Relaxed structures: In0.5Ga0.5P/In0.625Al0.125Ga0.25As0.125P0.875 on GaAs(001)

Each layer is strained to the substrate's lattice, and an alloy is one quasirandom cell.

Bulk In0.625Al0.125Ga0.25As0.125P0.875, strained in its (001) plane (2 Al, 2 As, 4 Ga, 10 In and 14 P atoms), relaxed in r2SCAN+rVV10:
32
Lattice="7.9917 0 0 0 7.9917 0 0 0 11.6828" pbc="T T T"
Ga 4.039 4.024 0.641
Al 7.943 4.024 0.617
In 0 7.953 0.662
Ga 4.001 7.955 0.683
As 1.987 3.999 1.971
P 5.999 3.999 1.975
P 2.105 0.006 2.084
P 5.891 0.004 2.086
In 2.041 2.003 3.644
In 5.956 2.038 3.604
In 2 6 3.59
In 5.993 5.963 3.551
P 7.983 1.991 5.122
P 7.982 6.002 5.071
P 4.009 2.108 5.247
As 4.007 5.899 5.189
In 0.002 4.027 6.624
In 7.985 7.961 6.638
In 4 0.015 6.679
Ga 3.998 3.996 6.672
P 2.098 4.089 8.074
P 5.897 4.083 8.074
P 1.988 7.897 8.191
P 6.002 7.893 8.189
In 5.961 2.021 9.541
Al 2.027 5.959 9.54
Ga 5.955 5.96 9.535
In 2.031 2.032 9.552
P 7.982 5.886 10.827
P 3.999 5.994 10.941
P 7.985 2.093 11.002
P 4.003 1.985 11.111

A superlattice of the two layers (3 Al, 4 As, 18 Ga, 27 In and 44 P atoms), relaxed in r2SCAN:
96
Lattice="7.9917 0 0 0 7.9917 0 0 0 34.5184" pbc="T T T"
Ga 7.971 4.001 0.622
Ga 4.029 0.029 0.703
Ga 4.011 3.953 0.694
In 7.962 7.987 0.683
P 1.981 3.981 1.925
P 2.105 0.018 2.044
P 6.004 4.062 2.009
P 5.888 7.914 2.146
In 2.03 2.041 3.532
In 5.971 2.036 3.539
Ga 5.954 5.945 3.466
In 2.032 5.956 3.496
P 7.873 5.988 4.839
P 0.006 1.992 5.008
P 4.111 5.882 4.958
P 3.999 2.112 5.105
Ga 4.039 4.042 6.446
In 7.956 4.042 6.448
In 7.946 7.935 6.448
In 4.033 7.952 6.44
P 2.109 4.11 7.805
P 5.886 4.005 7.922
P 1.995 7.879 7.92
P 5.987 0.005 8.037
In 2.03 2.034 9.268
Ga 5.952 2.039 9.289
Ga 2.037 5.957 9.262
Ga 5.959 5.967 9.276
P 0.002 5.884 10.521
P 7.881 2.118 10.636
P 3.997 5.996 10.632
P 4.098 1.995 10.747
Ga 4.023 4.036 11.986
Ga 7.947 4.043 11.995
Ga 4.03 7.95 12.014
In 7.961 7.958 11.974
P 2.002 4.011 13.235
P 2.093 7.989 13.342
P 5.969 4.119 13.36
P 5.903 7.872 13.447
In 2.044 2.04 14.807
In 5.954 2.021 14.79
In 2.028 5.963 14.835
Ga 5.95 5.974 14.849
P 7.885 5.918 16.216
P 7.986 2.085 16.257
P 4.088 5.989 16.331
P 4.009 2 16.387
Al 7.923 3.999 17.598
In 7.977 0.004 17.684
Ga 4.059 4.001 17.656
Ga 4.019 7.988 17.683
As 1.978 3.995 18.945
P 6.01 3.971 18.993
P 2.111 0.019 19.07
P 5.887 0.032 19.109
In 5.996 5.963 20.535
In 2.041 2.014 20.635
In 5.959 2.041 20.642
In 2.001 5.999 20.564
P 0.005 1.991 22.131
P 7.987 6.002 22.053
As 4.005 5.894 22.17
P 3.998 2.109 22.253
In 0.005 4.034 23.617
In 7.99 7.953 23.631
In 3.997 0.007 23.665
Ga 3.997 3.999 23.667
P 2.1 4.092 25.066
P 5.898 4.085 25.063
P 1.99 7.894 25.182
P 6.002 7.891 25.173
In 2.031 2.032 26.537
In 5.962 2.019 26.526
Al 2.028 5.959 26.526
Ga 5.955 5.961 26.521
P 7.986 5.877 27.806
P 3.997 5.995 27.922
P 7.986 2.098 27.986
P 4.003 1.977 28.096
Ga 4.037 4.023 29.293
Al 7.947 4.025 29.29
In 0.007 7.947 29.308
Ga 3.998 7.947 29.357
As 2 4.001 30.641
P 5.989 4.009 30.626
P 5.911 7.977 30.734
P 2.088 7.986 30.751
In 5.962 2.031 32.219
In 5.994 5.958 32.222
In 2.04 1.997 32.303
In 1.998 5.995 32.271
P 7.964 2.082 33.76
P 7.977 5.909 33.764
P 4.036 1.995 33.874
As 4.012 5.987 33.872
